Relaxed structures from a DFT study of interstitial H in amorphous InGaZnO4 (cooled at 270 K/ps)

They can include metastable forms and reference structures, such as a clean host or a free molecule. Learned potentials proposed many of the starting structures, and made any amorphous part.

A periodic cell (Ga24HIn24O96Zn24, charge +1), relaxed in r2SCAN:
169
Lattice="13.0541 0 0 0 13.0541 0 0 0 13.0541" pbc="T T T"
O 11.224 4.3 0.189
O 9.775 2.014 0.258
O 4.329 11.829 0.313
O 9.999 11.79 0.408
In 4.712 6.803 0.45
O 7.21 10.271 0.648
O 9.644 8.197 0.752
Zn 3.731 3.432 1.029
Zn 6.715 4.585 0.996
In 2.51 12.685 1.039
O 0.026 2.407 1.098
O 0.307 12.21 1.068
Ga 11.244 2.729 1.227
O 2.182 9.951 1.241
Zn 9.451 0.349 1.302
O 4.748 9.195 1.312
In 9.151 10.139 1.333
O 8.776 4.898 1.376
Ga 0.415 10.166 1.612
Zn 6.634 1.636 1.682
O 3.057 1.598 1.816
O 6.268 6.303 1.763
Zn 12.302 6.999 1.798
In 5.614 11.047 1.916
O 5.668 3.266 2
O 0.438 5.241 2.047
Zn 9.358 6.707 1.959
O 3.104 6.949 1.993
Ga 3.192 8.788 2.271
O 5.756 0.074 2.487
O 12.891 8.64 2.499
O 11.018 0.566 2.586
O 8.281 1.127 2.664
In 1.427 2.511 2.724
Ga 12.582 12.771 2.69
O 2.864 4.168 2.785
Ga 2.027 5.822 2.901
O 3.131 12.052 2.925
O 10.992 3.271 2.995
Zn 9.202 4.283 3.129
O 11.003 6.321 3.108
O 10.012 10.069 3.184
Zn 4.088 0.629 3.439
O 0.051 11.102 3.363
Ga 6.634 6.429 3.528
Zn 4.69 3.804 3.6
O 6.899 10.888 3.64
O 8.446 6.161 3.734
O 0.665 0.688 3.824
In 12.374 4.788 3.851
O 3.321 8.808 4.043
In 9.912 1.555 4.103
In 11.934 9.386 4.166
Zn 1.735 11.987 4.185
In 7.053 13.027 4.183
O 6.177 7.994 4.345
O 5.321 5.437 4.428
O 1.056 6.305 4.431
O 0.744 3.278 4.635
O 3.985 2.258 4.666
Ga 9.37 10.87 4.695
O 9.058 3.349 4.783
O 9.062 12.698 4.853
Ga 6.617 9.64 5.002
In 9.989 6.484 5.164
In 4.353 7.256 5.214
O 5.111 12.871 5.23
Zn 13.019 1.634 5.468
O 6.95 1.78 5.548
Zn 2.588 9.77 5.517
O 10.949 8.245 5.598
O 0.537 9.219 5.63
O 11.059 10.9 5.592
O 11.423 5.016 5.675
O 8.272 9.905 5.809
Ga 1.218 7.477 5.865
O 2.462 11.621 5.941
O 11.145 1.457 6.043
In 2.534 3.212 6.004
Ga 5.211 1.479 6.101
Ga 7.935 3.204 6.197
O 3.257 5.188 6.218
O 5.209 9.835 6.151
Zn 5.1 4.764 6.54
O 2.89 8.067 6.47
Zn 10.657 12.565 6.468
Zn 4.513 11.628 6.632
O 1.355 1.409 6.908
O 6.925 4.526 6.857
O 8.972 6.942 6.912
Zn 9.538 8.805 6.882
Zn 12.4 10.203 6.9
O 5.318 6.823 7.139
O 4.374 2.741 7.225
Zn 1.279 12.505 7.165
In 12.59 4.932 7.323
O 0.788 6.625 7.45
O 12.33 12.23 7.556
O 9.141 12.907 7.663
O 5.671 0.441 7.774
Ga 10.643 2.07 7.773
O 9.054 3.016 7.772
O 1.385 3.909 7.752
In 7.256 6.442 7.849
Zn 2.559 5.644 8.001
In 4.827 8.737 7.989
Zn 7.339 12.71 8.061
O 11.974 3.181 8.411
H 9.563 0 8.539
O 4.338 10.82 8.461
Ga 1.225 2.283 8.637
O 12.636 9.322 8.602
O 9.674 9.683 8.659
O 6.852 8.4 8.763
O 1.524 11.77 8.901
In 4.726 1.729 9.085
O 11.849 5.819 9.128
Zn 12.945 7.387 9.074
O 3.198 8.366 9.199
O 10.717 0.927 9.292
Ga 12.254 12.837 9.327
Ga 7.992 9.644 9.449
O 7.159 11.311 9.4
Ga 8.525 3.676 9.453
O 7.566 5.211 9.545
In 1.793 9.814 9.513
O 2.775 2.131 9.741
Ga 11.196 9.806 9.677
O 0.495 1.023 9.817
O 2.967 5.476 9.853
Ga 5.358 11.273 9.89
Ga 11.717 4.249 10.012
O 8.079 2.058 10.356
O 11.698 11.428 10.42
In 2.433 12.819 10.437
O 4.642 12.944 10.451
O 5.302 2.991 10.594
O 10.053 3.738 10.643
O 0.898 8.105 10.615
Zn 2.834 7.181 10.675
O 13.041 3.75 11.125
O 11.149 8.549 11.056
In 10.085 1.641 11.243
In 3.493 3.991 11.154
O 8.371 9.167 11.249
Zn 7.302 6.029 11.286
O 5.42 10.119 11.338
O 2.335 10.845 11.256
Ga 6.8 2.63 11.598
O 9.252 6.217 11.76
O 11.871 0.773 11.946
Ga 9.639 7.957 11.959
Ga 12.791 8.353 12.013
In 0.618 1.937 12.061
O 6.338 7.397 12.192
Ga 6.752 9.186 12.243
Zn 5.196 0.067 12.324
O 2.144 0.588 12.282
O 7.577 4.166 12.271
O 3.333 7.824 12.347
In 3.607 9.879 12.546
In 11.879 11.831 12.525
O 2.073 3.617 12.696
Ga 9.476 4.619 12.686
O 6.489 1.307 12.805
O 4.599 4.752 12.852
In 0.261 4.807 12.985
O 12.711 6.821 12.97
O 12.589 9.899 13.007

A periodic cell (Ga24HIn24O96Zn24, charge +1), relaxed in HSE06:
169
Lattice="13.0541 0 0 0 13.0541 0 0 0 13.0541" pbc="T T T"
O 11.208 4.345 0.203
O 9.814 2.01 0.279
O 4.325 11.846 0.316
In 4.702 6.803 0.434
O 10.002 11.786 0.43
O 7.214 10.279 0.661
O 9.64 8.206 0.773
Zn 3.727 3.442 1.042
Zn 6.721 4.586 1.005
In 2.5 12.695 1.032
O 0.002 2.411 1.101
O 0.277 12.209 1.081
Ga 11.239 2.788 1.24
O 2.174 9.979 1.213
Zn 9.483 0.358 1.337
O 4.75 9.235 1.285
In 9.145 10.145 1.346
O 8.776 4.88 1.382
Ga 0.413 10.18 1.601
Zn 6.631 1.654 1.707
O 6.267 6.314 1.725
O 3.025 1.624 1.782
Zn 12.326 6.993 1.795
In 5.614 11.071 1.914
O 5.673 3.294 2.031
O 0.441 5.239 2.029
Zn 9.369 6.687 1.96
O 3.106 6.986 2.006
Ga 3.191 8.825 2.228
O 5.75 0.091 2.506
O 12.872 8.657 2.478
O 11.003 0.527 2.664
O 8.282 1.139 2.678
In 1.412 2.518 2.714
Ga 12.574 12.755 2.713
O 2.857 4.173 2.765
Ga 2.037 5.821 2.877
O 3.131 12.118 2.906
O 10.99 3.277 3.014
O 11.009 6.321 3.106
Zn 9.199 4.27 3.153
O 10.011 10.114 3.187
Zn 4.088 0.697 3.405
O 0.072 11.089 3.368
Ga 6.64 6.448 3.482
Zn 4.67 3.853 3.622
O 6.913 10.944 3.617
O 8.439 6.128 3.739
O 0.657 0.695 3.817
In 12.389 4.796 3.85
O 3.369 9.015 3.979
In 9.892 1.549 4.128
In 11.922 9.383 4.141
O 6.306 8.091 4.18
Zn 1.754 12.032 4.169
In 7.044 13.053 4.192
O 5.24 5.59 4.378
O 1.049 6.274 4.393
O 0.743 3.27 4.617
O 4.004 2.265 4.651
Ga 9.417 10.923 4.709
O 9.054 3.333 4.82
O 9.042 12.725 4.876
Ga 6.704 9.691 4.958
In 9.993 6.494 5.147
In 4.492 7.608 5.145
O 5.139 12.822 5.297
Zn 13.003 1.649 5.459
O 6.885 1.815 5.483
O 10.866 8.293 5.547
Zn 2.382 9.723 5.46
O 0.471 9.095 5.631
O 11.114 10.932 5.573
O 11.451 5.074 5.667
O 8.301 9.974 5.822
Ga 1.239 7.359 5.868
O 2.421 11.571 5.918
In 2.538 3.117 6.024
O 11.137 1.456 6.064
O 5.242 9.687 6.071
Ga 5.215 1.416 6.164
Ga 7.867 3.202 6.186
O 3.213 5.05 6.298
Zn 5.082 4.983 6.377
O 2.88 8.034 6.367
Zn 4.463 11.482 6.517
Zn 10.747 12.568 6.494
O 6.845 4.533 6.813
O 1.328 1.368 6.892
O 8.958 6.925 6.885
Zn 9.491 8.793 6.884
Zn 12.372 10.133 6.896
O 5.386 6.912 7.045
Zn 1.276 12.477 7.184
O 4.192 2.487 7.267
In 12.544 4.904 7.354
O 0.793 6.556 7.463
O 12.357 12.184 7.636
O 9.229 12.88 7.68
Ga 10.553 2.064 7.769
O 8.943 2.971 7.783
O 1.295 3.826 7.796
In 7.269 6.409 7.84
O 5.872 0.564 7.851
Zn 2.513 5.485 8.048
In 4.901 8.73 8.03
Zn 7.434 12.688 8.125
O 11.797 3.238 8.407
O 4.54 10.803 8.38
Ga 1.302 2.196 8.64
O 12.65 9.31 8.616
H 9.638 13.04 8.554
O 9.69 9.642 8.677
O 6.895 8.362 8.795
O 1.756 11.732 8.847
In 4.74 1.686 9.125
Zn 12.965 7.368 9.073
O 11.848 5.826 9.157
O 3.231 8.407 9.178
O 10.684 0.958 9.324
Ga 12.186 12.866 9.371
Ga 8.492 3.651 9.475
O 7.553 5.198 9.535
Ga 8.023 9.617 9.488
In 1.789 9.804 9.532
O 7.235 11.297 9.46
Ga 11.21 9.793 9.69
O 0.503 0.971 9.791
O 2.783 2.076 9.8
O 2.977 5.461 9.886
Ga 5.42 11.28 9.881
Ga 11.667 4.251 10.02
O 8.077 2.053 10.408
O 11.691 11.415 10.433
In 2.436 12.796 10.459
O 4.651 12.91 10.457
O 5.285 2.974 10.62
Zn 2.871 7.2 10.646
O 0.913 8.106 10.609
O 10.008 3.756 10.682
O 12.965 3.716 11.147
O 11.158 8.545 11.072
In 3.485 3.975 11.172
In 10.078 1.662 11.274
Zn 7.299 6.044 11.276
O 8.378 9.163 11.284
O 5.435 10.132 11.336
O 2.319 10.83 11.268
Ga 6.785 2.637 11.623
O 9.236 6.238 11.774
O 11.865 0.748 11.897
Ga 9.65 7.966 11.985
Ga 12.809 8.356 12.011
In 0.593 1.933 12.072
O 6.321 7.41 12.179
Zn 5.223 0.056 12.322
O 2.079 0.554 12.284
O 7.56 4.18 12.274
O 3.353 7.842 12.332
Ga 6.747 9.192 12.263
In 3.621 9.895 12.533
In 11.863 11.827 12.536
O 2.033 3.617 12.667
Ga 9.46 4.636 12.681
O 6.478 1.323 12.829
O 4.558 4.758 12.858
In 0.247 4.81 12.966
O 12.743 6.824 12.962
O 12.602 9.906 12.992

A periodic cell (Ga24HIn24O96Zn24, charge -1), relaxed in HSE06:
169
Lattice="13.0541 0 0 0 13.0541 0 0 0 13.0541" pbc="T T T"
O 11.184 4.403 0.241
O 9.838 2.119 0.315
O 4.372 11.856 0.296
In 4.771 6.941 0.507
O 10.097 11.767 0.525
O 7.255 10.297 0.646
O 9.636 8.171 0.726
Zn 6.719 4.641 1.021
In 2.544 12.763 0.969
O 0.036 2.425 1.075
Zn 3.824 3.452 1.107
O 0.359 12.192 1.058
Ga 11.278 2.81 1.248
O 2.21 9.963 1.196
Zn 9.531 0.41 1.31
O 8.748 4.828 1.342
O 4.772 9.232 1.289
In 9.191 10.115 1.328
Ga 0.458 10.188 1.6
Zn 6.687 1.707 1.693
O 3.075 1.664 1.754
O 6.317 6.374 1.782
Zn 12.349 7.001 1.8
Zn 9.381 6.627 1.907
In 5.634 11.091 1.899
O 0.452 5.241 2.016
O 3.104 7.016 1.994
O 5.698 3.333 2.07
Ga 3.207 8.849 2.256
O 5.786 0.123 2.474
O 12.912 8.667 2.482
O 11.065 0.582 2.615
O 8.319 1.197 2.65
In 1.437 2.557 2.674
Ga 12.621 12.784 2.659
O 2.882 4.201 2.777
O 3.16 12.127 2.846
Ga 2.037 5.839 2.855
O 11.038 3.308 3.016
Zn 9.198 4.217 3.104
O 11.013 6.338 3.075
O 10.003 10.011 3.19
Zn 4.12 0.68 3.425
O 0.074 11.111 3.355
Ga 6.653 6.428 3.555
O 6.838 10.925 3.628
O 0.735 0.709 3.732
Zn 4.68 3.849 3.674
O 8.456 6.101 3.721
In 12.402 4.807 3.842
O 3.403 8.96 4.012
In 9.95 1.534 4.144
In 11.938 9.395 4.138
Zn 1.794 12.037 4.133
In 7.065 0.025 4.163
O 6.287 8.028 4.33
O 5.238 5.561 4.422
O 1.043 6.303 4.372
O 0.775 3.288 4.586
O 3.979 2.261 4.662
Ga 9.403 10.879 4.679
O 9.04 12.662 4.686
O 9.089 3.34 4.784
Ga 6.644 9.688 4.985
In 9.997 6.488 5.121
In 4.44 7.471 5.22
O 5.134 12.883 5.258
Zn 13.008 1.646 5.37
O 6.903 1.882 5.407
O 10.894 8.277 5.527
Zn 2.434 9.706 5.492
O 0.474 9.118 5.636
O 11.071 10.917 5.588
O 11.479 5.113 5.653
O 8.277 9.959 5.802
O 11.198 1.426 5.931
Ga 1.167 7.353 5.883
O 2.449 11.566 5.881
In 2.545 3.124 6.016
O 5.194 9.738 6.104
Ga 5.288 1.459 6.174
Ga 7.904 3.251 6.153
O 3.174 5.082 6.293
O 2.819 7.996 6.387
Zn 5.044 4.819 6.53
Zn 10.702 12.565 6.515
Zn 4.528 11.574 6.562
O 6.901 4.639 6.714
O 1.363 1.319 6.752
Zn 9.519 8.814 6.843
O 8.971 6.96 6.861
Zn 12.367 10.147 6.905
O 5.305 6.902 7.145
Zn 1.271 12.436 7.139
O 4.468 2.775 7.222
O 9.215 0.388 7.329
In 12.463 4.782 7.386
O 0.694 6.493 7.454
O 12.345 12.152 7.616
O 8.938 3.133 7.742
O 5.889 0.525 7.798
Ga 10.33 1.858 7.775
O 1.283 3.741 7.803
In 7.253 6.488 7.784
Zn 2.421 5.484 8.026
In 4.903 8.803 8.046
Zn 7.663 12.964 8.198
O 11.648 3.118 8.328
O 4.561 10.879 8.411
Ga 1.319 2.042 8.525
O 12.637 9.233 8.595
O 9.736 9.686 8.629
O 6.919 8.468 8.732
O 1.678 11.711 8.825
In 4.974 1.815 9.12
Zn 12.874 7.263 9.106
O 11.799 5.67 9.215
O 3.212 8.485 9.157
O 2.91 1.577 9.309
O 10.713 0.927 9.393
Ga 8.3 3.696 9.385
Ga 8.068 9.699 9.431
O 7.351 11.403 9.371
Ga 12.165 12.864 9.353
O 7.505 5.336 9.505
In 1.714 9.817 9.529
Ga 11.232 9.782 9.677
O 0.467 1.002 9.789
Ga 5.552 11.379 9.837
O 7.225 2.297 9.906
O 2.871 5.547 9.871
Ga 11.485 4.019 9.98
In 2.575 12.804 10.348
O 11.779 11.368 10.431
O 4.809 12.956 10.475
Zn 2.855 7.301 10.618
O 0.888 8.087 10.593
O 9.783 3.53 10.685
O 4.867 2.981 10.836
O 11.166 8.508 11.046
O 12.815 3.639 11.149
O 8.43 9.156 11.221
O 2.371 10.856 11.231
In 9.968 1.32 11.339
In 3.418 4.298 11.345
Zn 7.324 6.08 11.278
O 5.521 10.177 11.282
H 8.615 0.26 11.462
Ga 6.548 2.757 11.566
O 9.264 6.155 11.765
Ga 9.656 7.896 11.943
O 11.885 0.7 11.999
In 0.563 1.892 12.006
Ga 12.803 8.345 12.007
O 2.137 0.592 12.197
O 7.46 4.206 12.237
O 6.387 7.458 12.212
Ga 6.817 9.241 12.216
Zn 5.28 0.099 12.327
O 3.433 7.883 12.293
In 3.68 9.935 12.493
In 11.909 11.791 12.531
O 1.956 3.688 12.644
Ga 9.429 4.471 12.63
O 6.429 1.459 12.83
In 0.166 4.799 12.925
O 4.551 4.891 12.994
O 12.761 6.833 12.968
O 12.627 9.881 12.999

A periodic cell (Ga24HIn24O96Zn24, charge +1), relaxed in r2SCAN:
169
Lattice="13.0541 0 0 0 13.0541 0 0 0 13.0541" pbc="T T T"
O 4.479 4.827 0.017
O 12.572 9.747 0.025
O 9.825 1.93 0.236
O 4.377 11.797 0.298
O 11.017 4.276 0.35
O 10.054 11.68 0.387
In 4.738 6.921 0.543
O 7.211 10.273 0.631
O 9.579 8.132 0.734
O 0.056 2.522 1.04
In 2.541 12.69 0.965
Zn 6.662 4.626 1.064
O 0.4 12.092 1.066
Zn 9.473 0.25 1.211
Zn 3.9 3.356 1.168
O 2.205 9.926 1.211
Ga 11.251 2.609 1.293
O 4.762 9.175 1.306
In 9.147 10.084 1.319
O 8.647 4.88 1.402
Ga 0.451 10.103 1.638
O 3.062 1.642 1.735
Zn 6.688 1.655 1.686
O 6.298 6.378 1.809
Zn 12.261 6.96 1.826
In 5.621 11.044 1.921
O 0.407 5.226 2.034
Zn 9.256 6.697 1.985
O 3.083 6.998 2.031
O 5.715 3.274 2.117
Ga 3.195 8.83 2.297
O 5.742 0.099 2.469
O 11.08 0.605 2.451
O 12.893 8.591 2.538
O 8.317 1.029 2.59
Ga 12.615 12.74 2.616
In 1.425 2.545 2.684
O 2.859 4.177 2.774
Ga 1.999 5.822 2.866
O 3.131 12.089 2.874
O 11.024 3.23 3.029
Zn 9.3 4.319 3.103
O 10.929 6.253 3.108
O 9.969 10.084 3.191
Zn 4.079 0.642 3.44
O 0.032 11.088 3.38
Ga 6.6 6.438 3.595
O 0.696 0.691 3.711
Zn 4.652 3.826 3.702
O 6.853 10.9 3.666
O 8.409 6.153 3.779
In 12.377 4.785 3.867
In 9.885 1.52 4.012
O 3.389 8.96 4.054
In 11.885 9.399 4.15
Zn 1.758 11.998 4.156
In 7.011 13.048 4.177
O 5.17 5.543 4.399
O 0.999 6.284 4.394
O 6.216 8.012 4.429
O 0.738 3.273 4.615
O 3.92 2.243 4.665
O 9.047 3.341 4.716
Ga 9.321 10.897 4.7
O 8.993 12.717 4.883
Ga 6.585 9.681 5.055
In 9.957 6.461 5.204
In 4.344 7.388 5.243
O 5.077 12.892 5.245
Zn 12.982 1.607 5.335
O 6.82 1.923 5.318
Zn 2.453 9.733 5.536
O 10.892 8.252 5.566
O 0.455 9.163 5.63
O 10.991 10.922 5.611
O 11.403 5 5.688
O 11.119 1.443 5.813
O 8.239 9.949 5.846
Ga 1.116 7.397 5.868
O 2.434 11.59 5.925
In 2.495 3.142 6.011
Ga 7.756 3.368 5.976
Ga 5.221 1.493 6.131
O 3.124 5.122 6.242
O 5.147 9.826 6.179
O 2.769 8.015 6.431
Zn 10.644 12.581 6.535
Zn 4.975 4.82 6.569
O 6.838 4.775 6.584
Zn 4.527 11.655 6.634
O 1.3 1.297 6.733
Zn 9.514 8.83 6.865
Zn 12.307 10.138 6.89
O 8.971 6.971 6.967
Zn 1.228 12.408 7.133
O 4.456 2.825 7.223
O 5.187 6.911 7.216
In 12.534 4.738 7.349
Ga 10.264 2.14 7.362
O 0.691 6.487 7.433
O 8.785 3.209 7.574
O 12.29 12.154 7.577
O 5.886 0.542 7.733
O 9.428 0.489 7.747
O 1.304 3.728 7.843
In 7.171 6.561 7.787
Zn 2.463 5.572 7.991
In 4.773 8.854 8.069
Zn 7.641 0.062 8.249
O 11.554 3.048 8.288
Ga 1.317 1.998 8.507
O 4.409 10.987 8.493
O 12.61 9.18 8.553
O 9.727 9.734 8.637
O 6.841 8.539 8.724
O 1.352 11.835 8.981
H 10.087 0.313 9.103
In 4.973 1.817 9.114
Zn 12.914 7.246 9.078
O 2.915 1.439 9.219
O 11.845 5.649 9.166
O 3.06 8.564 9.163
Ga 8.183 3.659 9.284
O 7.361 11.462 9.344
Ga 8.043 9.728 9.418
Ga 12.472 12.625 9.393
O 7.354 5.282 9.462
In 1.516 9.845 9.606
Ga 11.218 9.695 9.689
O 0.334 1.153 9.798
O 2.936 5.595 9.813
Ga 5.575 11.379 9.84
O 10.706 0.299 9.891
O 7.19 2.202 9.855
Ga 11.345 4.09 9.889
In 2.725 12.718 10.351
O 9.663 3.515 10.497
O 12.104 11.114 10.479
O 4.897 12.982 10.498
Zn 2.811 7.326 10.6
O 0.82 8.031 10.636
O 4.863 2.962 10.863
O 11.107 8.43 11.045
Zn 7.247 6.04 11.23
O 8.393 9.146 11.207
O 5.497 10.137 11.246
O 12.26 3.296 11.255
In 3.447 4.357 11.326
O 2.353 10.841 11.256
In 10.63 1.734 11.384
Ga 6.565 2.7 11.558
O 9.207 6.125 11.708
In 0.734 1.866 11.946
Ga 9.588 7.869 11.943
Ga 12.717 8.236 12.045
O 2.333 0.594 12.179
O 12.15 0.599 12.208
O 6.356 7.409 12.211
Ga 6.781 9.201 12.2
O 1.732 3.743 12.278
O 7.425 4.176 12.259
O 3.396 7.826 12.295
Zn 5.281 0.073 12.384
In 3.669 9.879 12.499
In 11.948 11.666 12.529
Ga 9.319 4.562 12.725
O 6.53 1.379 12.812
In 13.04 4.67 12.992
O 12.552 6.71 12.978

A periodic cell (Ga24HIn24O96Zn24, charge +1), relaxed in HSE06:
169
Lattice="13.0541 0 0 0 13.0541 0 0 0 13.0541" pbc="T T T"
O 4.441 4.833 -0.001
O 12.602 9.759 0.005
O 9.847 1.934 0.239
O 11.019 4.286 0.335
O 4.374 11.81 0.313
O 10.066 11.674 0.4
In 4.731 6.912 0.528
O 7.225 10.271 0.643
O 9.579 8.143 0.739
O 0.051 2.535 1.048
In 2.541 12.706 0.976
Zn 6.676 4.625 1.074
O 0.395 12.092 1.076
Zn 9.496 0.259 1.219
Zn 3.908 3.367 1.179
O 2.205 9.923 1.214
Ga 11.251 2.636 1.294
O 4.767 9.195 1.303
In 9.155 10.088 1.323
O 8.657 4.882 1.406
Ga 0.454 10.111 1.633
O 3.043 1.656 1.725
Zn 6.682 1.651 1.687
O 6.269 6.363 1.809
Zn 12.278 6.961 1.828
In 5.635 11.052 1.912
O 0.407 5.228 2.029
Zn 9.268 6.697 1.989
O 3.079 7.004 2.02
O 5.714 3.281 2.121
Ga 3.206 8.831 2.284
O 5.744 0.097 2.479
O 11.079 0.6 2.479
O 12.855 8.616 2.524
O 8.316 1.029 2.592
Ga 12.613 12.738 2.624
In 1.425 2.546 2.685
O 2.854 4.18 2.768
Ga 2.003 5.821 2.853
O 3.113 12.123 2.875
O 11.023 3.236 3.031
Zn 9.309 4.326 3.12
O 10.933 6.243 3.108
O 9.962 10.108 3.192
Zn 4.086 0.655 3.444
O 0.032 11.089 3.384
Ga 6.599 6.44 3.586
O 0.688 0.697 3.709
Zn 4.642 3.849 3.708
O 6.839 10.921 3.66
O 8.408 6.151 3.781
In 12.385 4.784 3.865
In 9.876 1.516 4.013
O 3.394 8.992 4.034
In 11.876 9.411 4.145
In 7.008 -0.001 4.177
Zn 1.75 12.015 4.158
O 5.16 5.58 4.411
O 0.997 6.274 4.374
O 6.244 8.039 4.371
O 0.745 3.272 4.605
O 3.923 2.251 4.664
O 9.041 3.324 4.721
Ga 9.334 10.915 4.707
O 8.982 12.724 4.878
Ga 6.605 9.692 5.033
In 9.965 6.473 5.192
In 4.393 7.481 5.234
Zn 12.984 1.616 5.334
O 6.816 1.915 5.32
O 5.087 12.887 5.265
O 10.848 8.279 5.533
Zn 2.391 9.702 5.507
O 0.429 9.115 5.627
O 10.999 10.932 5.614
O 11.422 5.033 5.681
O 11.115 1.445 5.812
O 8.239 9.973 5.839
Ga 1.126 7.353 5.862
O 2.414 11.559 5.924
In 2.506 3.111 6.024
Ga 7.749 3.356 5.979
Ga 5.234 1.478 6.153
O 5.158 9.77 6.154
O 3.105 5.074 6.272
O 2.769 7.99 6.389
Zn 4.964 4.859 6.543
Zn 10.672 12.589 6.545
O 6.825 4.752 6.596
Zn 4.503 11.596 6.587
O 1.303 1.293 6.739
O 8.957 6.964 6.938
Zn 9.483 8.826 6.862
Zn 12.305 10.118 6.89
O 4.435 2.787 7.229
O 5.219 6.931 7.187
Zn 1.247 12.406 7.157
Ga 10.253 2.136 7.358
In 12.518 4.738 7.354
O 0.686 6.469 7.432
O 8.771 3.192 7.578
O 12.306 12.142 7.591
O 9.44 0.483 7.754
O 5.915 0.566 7.758
O 1.271 3.709 7.849
In 7.181 6.54 7.782
Zn 2.433 5.517 8.015
In 4.811 8.844 8.077
Zn 7.655 0.038 8.263
O 11.531 3.061 8.276
Ga 1.317 1.988 8.514
O 4.467 10.955 8.462
O 12.614 9.183 8.565
O 6.859 8.521 8.732
O 9.727 9.707 8.651
O 1.364 11.816 8.998
H 10.089 0.336 9.108
In 4.962 1.811 9.116
Zn 12.914 7.246 9.074
O 3.082 8.564 9.141
O 2.907 1.43 9.236
O 11.848 5.64 9.17
Ga 8.18 3.655 9.287
Ga 8.048 9.717 9.435
O 7.367 11.446 9.363
Ga 12.459 12.623 9.401
O 7.372 5.289 9.459
In 1.55 9.835 9.605
Ga 11.222 9.691 9.696
O 0.335 1.137 9.797
O 2.95 5.589 9.827
Ga 5.576 11.371 9.841
O 10.704 0.327 9.893
O 7.178 2.222 9.872
Ga 11.337 4.082 9.884
In 2.707 12.724 10.371
O 9.66 3.513 10.493
O 12.066 11.129 10.486
O 4.877 12.962 10.492
Zn 2.834 7.334 10.59
O 0.831 8.04 10.627
O 4.849 2.959 10.858
O 11.115 8.431 11.055
O 12.24 3.28 11.25
Zn 7.255 6.047 11.229
O 8.393 9.141 11.221
O 2.392 10.83 11.239
In 3.427 4.336 11.324
O 5.509 10.15 11.265
In 10.634 1.74 11.393
Ga 6.551 2.712 11.561
O 9.207 6.136 11.722
In 0.713 1.863 11.954
Ga 9.596 7.877 11.953
Ga 12.733 8.239 12.041
O 2.293 0.58 12.189
O 12.145 0.591 12.206
O 1.693 3.742 12.238
O 6.357 7.413 12.219
Ga 6.783 9.201 12.215
O 7.423 4.18 12.266
O 3.42 7.846 12.285
Zn 5.283 0.066 12.369
In 3.68 9.891 12.51
In 11.945 11.666 12.534
Ga 9.316 4.576 12.729
O 6.509 1.392 12.81
In 13.038 4.674 12.992
O 12.583 6.714 12.975
